Relaxed structures: P-6m2 LiPd(10-10) on P4/nmm PaAs2(001)

4 cells of LiPd(10-10) on 3 of PaAs2(001), with [1-210] along [110]; the film is strained by +2.7% and +2.4% in the plane and −1.6% along its normal. The learned potential PET-MAD placed the film on the substrate, for up to three pairs of terminations. DFT then relaxed up to 6 Å on each side of the interface, with the rest of the substrate held and the rest of the film rigid, and the same atoms of each slab alone.

The interface (24 As, 20 Li, 12 Pa and 20 Pd atoms), relaxed in r2SCAN+rVV10:
76
Lattice="3.9977 3.9977 0 -7.9954 3.9977 0 0 0 40.32" pbc="T T F"
As -6.003 4 7.079
As -2.005 4 7.079
As 1.992 4 7.079
Pa -4.002 2.005 7.831
Pa -0.004 2.005 7.831
Pa -4.002 6.003 7.831
As -2.008 1.989 10.069
As 1.99 1.989 10.069
As -3.994 3.993 10.068
As 0.004 3.993 10.068
As -2.008 5.986 10.069
As -3.994 7.99 10.068
Pa -5.996 3.998 12.34
Pa -1.999 3.998 12.34
Pa 1.999 3.998 12.34
As -3.998 1.999 13.013
As 0 1.999 13.013
As -3.998 5.996 13.013
As -5.996 3.998 15.272
As -1.999 3.998 15.272
As 1.999 3.998 15.272
Pa -3.998 1.999 15.946
Pa 0 1.999 15.946
Pa -3.998 5.996 15.946
As -1.994 2.002 18.192
As -7.967 3.999 18.203
As -4.013 3.999 18.204
As 0.004 4 18.194
As -5.993 5.975 18.203
As -1.991 6.021 18.204
Pa -1.984 3.986 20.379
Pa 1.992 4.011 20.375
Pa -5.99 3.999 20.488
As -3.991 6.002 21.133
As -3.984 1.992 21.203
As 0 2.009 21.197
Pd -1.974 2.007 22.915
Pd 0.028 4.005 22.918
Pd -2.939 7.031 23.149
Pd -4.99 4.974 23.158
Li 0.53 1.515 23.687
Li -4.457 2.502 23.701
Li 2.559 3.484 23.674
Li -2.483 4.531 23.687
Pd -0.95 2.987 25.34
Pd 1.039 4.997 25.34
Pd -5.951 3.989 25.46
Pd -3.948 5.989 25.502
Li -0.458 0.502 26.082
Li 1.54 2.5 26.081
Li -3.437 3.479 26.086
Li -1.437 5.478 26.089
Pd -1.944 1.985 27.708
Pd 0.056 3.983 27.708
Pd -4.951 4.974 27.778
Pd -2.933 6.99 27.779
Li 0.555 1.482 28.489
Li -4.442 2.482 28.489
Li 2.554 3.481 28.489
Li -2.444 4.481 28.489
Pd -0.939 2.982 30.087
Pd -5.936 3.981 30.087
Pd 1.06 4.981 30.087
Pd -3.937 5.98 30.087
Li -0.436 0.486 30.854
Li 1.563 2.485 30.854
Li -3.434 3.485 30.854
Li -1.435 5.484 30.854
Pd -1.938 1.979 32.401
Pd 0.061 3.978 32.401
Pd -4.936 4.977 32.401
Pd -2.937 6.976 32.401
Li 0.557 1.481 33.274
Li -4.44 2.48 33.274
Li 2.556 3.479 33.274
Li -2.441 4.479 33.274

The strained slab of P-6m2 LiPd(10-10) alone (20 Li and 20 Pd atoms), relaxed in r2SCAN+rVV10:
40
Lattice="3.9977 3.9977 0 -7.9954 3.9977 0 0 0 23.04" pbc="T T F"
Pd -2.045 2.111 6.526
Pd -0.047 4.109 6.527
Pd -5.047 5.107 6.534
Pd -3.047 7.106 6.53
Li 0.456 1.607 6.632
Li 2.455 3.609 6.634
Li -2.541 4.608 6.628
Li -4.534 2.606 6.653
Pd -0.962 3.025 8.76
Pd -5.959 4.022 8.767
Pd 1.036 5.027 8.761
Pd -3.957 6.023 8.765
Li -0.457 0.521 9.2
Li 1.541 2.519 9.199
Li -3.455 3.52 9.209
Li -1.454 5.518 9.208
Pd -1.927 1.992 11.032
Pd 0.074 3.989 11.031
Pd -4.924 4.989 11.034
Pd -2.924 6.988 11.036
Li 0.574 1.487 11.729
Li -4.423 2.487 11.729
Li 2.573 3.486 11.729
Li -2.425 4.485 11.729
Pd -0.92 2.987 13.327
Pd -5.917 3.986 13.327
Pd 1.079 4.986 13.327
Pd -3.918 5.985 13.327
Li -0.417 0.491 14.094
Li 1.582 2.49 14.094
Li -3.415 3.49 14.094
Li -1.416 5.489 14.094
Pd -1.919 1.984 15.642
Pd 0.08 3.983 15.642
Pd -4.917 4.982 15.642
Pd -2.918 6.981 15.642
Li 0.576 1.485 16.514
Li -4.421 2.485 16.514
Li 2.575 3.484 16.514
Li -2.422 4.484 16.514
